Relaxed structures from a DFT study of the aqueous cleavage of the Si-O bond of Si(OH)3-OH by NH3; 3 further explicit waters

They can include metastable forms and fragments. Learned potentials proposed many of the starting structures.

The reactants' complex (13 H, 1 N, 7 O and 1 Si atoms, singlet), relaxed in B3LYP-D4 in a continuum of water:
22
pbc="F F F"
O 0.984 -0.327 0.928
Si 0.748 1.238 0.538
O -0.644 1.752 1.233
O 0.742 1.47 -1.083
O 1.992 2.106 1.164
N 2.674 -1.752 -0.511
O -1.245 -1.928 1.098
O -2.689 0.204 0.252
O -1.576 0.642 -2.235
H -0.41 -1.397 1.106
H -1.472 1.294 0.951
H -0.076 1.19 -1.571
H 2.043 3.05 0.951
H 3.511 -1.223 -0.768
H 2.243 -2.064 -1.385
H 1.659 -0.88 0.367
H -3.623 0.231 0.508
H -1.383 -2.195 2.02
H -2.114 0.485 -1.422
H -2.325 -0.655 0.592
H -2.034 1.353 -2.708
H 2.996 -2.593 -0.025

The products' complex (13 H, 1 N, 7 O and 1 Si atoms, singlet), relaxed in B3LYP-D4 in a continuum of water:
22
pbc="F F F"
O 0.521 1.617 -0.995
Si 1.254 0.953 0.371
O 0.244 0.341 1.578
O 1.598 2.453 1.158
O -1.786 0.663 -2.296
N 0.942 -0.782 -0.527
O -2.308 -1.787 -1.04
O -1.728 -1.548 1.62
O 2.869 0.516 0.329
H 1.279 -1.567 0.038
H 0.159 0.92 2.35
H 0.836 3.016 1.353
H -0.986 1.011 -1.848
H -1.363 -2.346 2.031
H 3.456 1.178 0.722
H -0.048 -0.962 -0.722
H -2.104 -1.773 -0.07
H 1.433 -0.832 -1.423
H -1.955 -0.201 -1.861
H -1.844 -2.564 -1.387
H 0.521 2.585 -1.011
H -0.989 -0.89 1.633

An intermediate (13 H, 1 N, 7 O and 1 Si atoms, singlet), relaxed in B3LYP-D4 in a continuum of water:
22
pbc="F F F"
O -1.366 0.778 1.593
Si -0.82 1.228 0.071
O -0.486 2.848 -0.236
O -1.01 0.21 -1.232
O 0.83 0.782 0.462
N -2.713 1.742 -0.253
O 1.845 -3.111 -0.149
O 1.008 -1.419 -2.136
O 1.43 -1.395 1.923
H -0.679 0.43 2.179
H 0.445 3.08 -0.104
H -0.239 -0.351 -1.487
H 1.453 0.806 -0.278
H -2.846 2.128 -1.191
H -3.343 0.94 -0.169
H -3.042 2.45 0.41
H 1.238 -3.859 -0.047
H 1.707 -2.551 0.658
H 1.796 -0.937 -2.428
H 1.333 -2.042 -1.437
H 1.239 -0.568 1.402
H 2.219 -1.19 2.447

An intermediate (13 H, 1 N, 7 O and 1 Si atoms, singlet), relaxed in B3LYP-D4 in a continuum of water:
22
pbc="F F F"
O 0.071 0.712 2.318
Si 0.879 0.365 0.907
O 0.526 1.181 -0.465
O 2.126 -0.735 0.926
O -0.351 -1.045 0.549
N 2.163 1.728 1.381
O -2.692 -0.084 -0.049
O -0.04 -1.935 -1.878
O -1.251 0.304 -2.123
H -0.677 0.147 2.555
H -0.175 0.853 -1.137
H 1.897 -1.669 0.823
H -0.176 -1.522 -0.331
H 2.895 1.822 0.671
H 2.634 1.534 2.27
H 1.723 2.649 1.473
H -1.314 -0.73 0.45
H -2.272 0.118 -0.962
H -0.616 -2.68 -2.106
H -0.547 -1.089 -2.153
H -1.433 0.832 -2.912
H -3.371 -0.757 -0.207
